Relaxed structures from a DFT study of S substituting for Al at the Σ3 (112)[1-10] symmetric tilt grain boundary in CsCl-type RuAl

They can include metastable forms and reference structures, such as a clean host or a free molecule. Learned potentials proposed many of the starting structures, and made any amorphous part.

A bicrystal and its third vector (Al87Ru88S), relaxed in r2SCAN:
176
Lattice="8.4373 5.1668 0.0061 -8.4373 5.1668 0.006 0 0.0317 27.0653" pbc="T T T"
Al 1.055 0.95 0
Ru -5.274 5.133 1.25
Ru -1.055 5.134 1.25
Ru 7.383 5.133 1.25
Ru 3.163 5.133 1.256
Al -1.055 2.571 1.356
Al 3.163 2.571 1.363
Al -1.054 7.738 1.363
Al 3.163 7.737 1.362
Ru 1.053 1.679 2.456
Al -3.164 4.266 2.511
Al 1.053 4.267 2.518
Al 5.273 4.268 2.512
Ru -3.164 6.845 2.453
Ru 1.055 6.846 2.456
Ru 5.273 6.846 2.456
Al 1.055 9.434 2.518
Al -1.056 0.877 3.742
Ru -5.273 3.453 3.731
Ru -1.056 3.453 3.731
Ru 3.162 3.454 3.737
Al -1.054 6.043 3.746
Al 3.165 6.044 3.748
Ru -1.054 8.621 3.737
Al -5.275 6.043 3.752
Al -3.164 2.568 4.921
Al 1.053 2.572 4.924
Ru -7.384 5.162 4.924
Ru -3.164 5.16 4.925
Ru 1.056 5.162 4.93
Ru 5.273 5.16 4.926
Al -3.164 7.734 4.912
Al 1.056 7.739 4.924
Ru -1.055 1.735 6.165
Al -5.275 4.318 6.16
Al -1.053 4.318 6.159
Al 3.163 4.323 6.172
Ru -5.273 6.905 6.172
Ru -1.055 6.905 6.166
Ru 3.163 6.902 6.171
Al -1.054 9.49 6.172
Ru 5.273 3.422 7.348
Al 1.059 0.853 7.363
Ru -3.164 3.435 7.368
Ru 1.057 3.436 7.373
Al -3.164 6.014 7.362
Al 1.049 6.02 7.363
Al 5.273 6.017 7.369
Ru 1.052 8.603 7.373
Al -1.057 2.603 8.608
Al 3.167 2.603 8.617
Ru -5.268 5.179 8.596
Ru -1.061 5.179 8.59
Ru 3.148 5.177 8.608
Ru 7.398 5.177 8.608
Al -1.058 7.77 8.618
Al 3.166 7.77 8.614
Al 5.273 4.367 9.681
Ru 1.052 1.728 9.798
Al -3.164 4.316 9.792
Al 1.069 4.292 9.801
Ru 1.057 6.895 9.798
Ru 5.273 6.904 9.811
Al 1.04 9.458 9.801
Ru -3.164 6.928 9.852
Al -1.059 0.891 11.022
Al -5.346 6.007 10.985
Al -0.982 6.007 10.979
Al 3.167 6.058 11.028
Ru -5.27 3.482 11.077
Ru -1.059 3.482 11.077
Ru 3.292 3.449 11.155
Ru -1.184 8.616 11.155
S -3.165 7.673 12.058
Al -3.164 2.589 12.186
Al 1.069 2.605 12.166
Ru -3.164 5.32 12.22
Al 1.04 7.772 12.166
Ru 5.273 5.142 12.259
Ru -7.397 5.199 12.268
Ru 1.068 5.199 12.262
Ru -1.06 1.722 13.531
Al -5.239 4.293 13.513
Al -1.09 4.293 13.513
Ru -5.235 6.883 13.515
Ru -1.093 6.883 13.509
Ru 3.168 6.889 13.537
Al 3.093 4.327 13.596
Al -0.984 9.494 13.596
Ru -7.339 5.281 14.816
Ru -3.164 5.282 14.812
Ru 1.01 5.281 14.81
Ru 5.273 5.268 14.77
Al -3.164 2.67 14.892
Al 1.061 2.665 14.885
Al 1.047 7.832 14.885
Al -3.164 7.852 14.896
Al -1.043 0.957 16.042
Ru -5.279 3.549 15.98
Ru -1.049 3.549 15.98
Ru 3.165 3.545 15.993
Al -1.067 6.134 16.05
Al 3.152 6.124 16.048
Ru -1.056 8.712 15.993
Al -5.261 6.134 16.056
Ru 1.058 1.782 17.273
Al -3.164 4.359 17.263
Al 1.058 4.359 17.273
Al 5.273 4.363 17.263
Ru 1.051 6.949 17.273
Ru 5.273 6.944 17.264
Ru -3.164 6.954 17.279
Al 1.05 9.526 17.273
Al -1.057 2.661 18.444
Al 3.163 2.662 18.458
Ru -5.274 5.236 18.471
Ru -1.055 5.236 18.465
Ru 3.163 5.238 18.464
Ru 7.383 5.238 18.464
Al -1.054 7.829 18.458
Al 3.165 7.828 18.45
Al 1.055 0.912 19.703
Ru -3.164 3.498 19.688
Ru 1.052 3.497 19.697
Ru 5.273 3.5 19.692
Al -3.164 6.079 19.702
Al 1.054 6.079 19.703
Al 5.273 6.081 19.7
Ru 1.056 8.664 19.697
Ru -1.055 1.8 20.891
Al -5.272 4.384 20.891
Al -1.056 4.384 20.891
Al 3.163 4.384 20.898
Ru -5.273 6.966 20.905
Ru -1.055 6.966 20.899
Ru 3.164 6.967 20.897
Al -1.054 9.551 20.898
Al -3.164 2.634 22.136
Al 1.054 2.633 22.143
Ru -7.383 5.224 22.128
Ru -3.164 5.225 22.128
Ru 1.054 5.224 22.134
Ru 5.273 5.225 22.128
Al -3.164 7.802 22.144
Al 1.054 7.8 22.143
Al -1.055 0.938 23.313
Ru -5.274 3.514 23.322
Ru -1.055 3.514 23.322
Ru 3.163 3.515 23.329
Al -5.274 6.104 23.327
Al -1.055 6.103 23.321
Al 3.164 6.104 23.319
Ru -1.055 8.682 23.329
Al -3.164 4.328 24.541
Al 1.053 4.33 24.548
Al 5.273 4.328 24.541
Al 1.055 9.496 24.548
Ru 1.054 1.741 24.61
Ru -3.164 6.906 24.609
Ru 1.054 6.907 24.61
Ru 5.273 6.906 24.61
Al -1.055 2.632 25.697
Al 3.164 2.632 25.703
Al -1.055 7.799 25.703
Al 3.164 7.799 25.703
Ru -5.273 5.194 25.804
Ru -1.056 5.194 25.804
Ru 3.164 5.195 25.811
Ru 7.382 5.195 25.805
Ru -3.164 3.546 27.059
Ru 1.054 3.546 27.065
Ru 5.273 3.546 27.06
Al -3.164 6.148 27.064
Al 1.053 6.148 27.066
Al 5.273 6.148 27.066
Ru 1.054 8.713 27.065
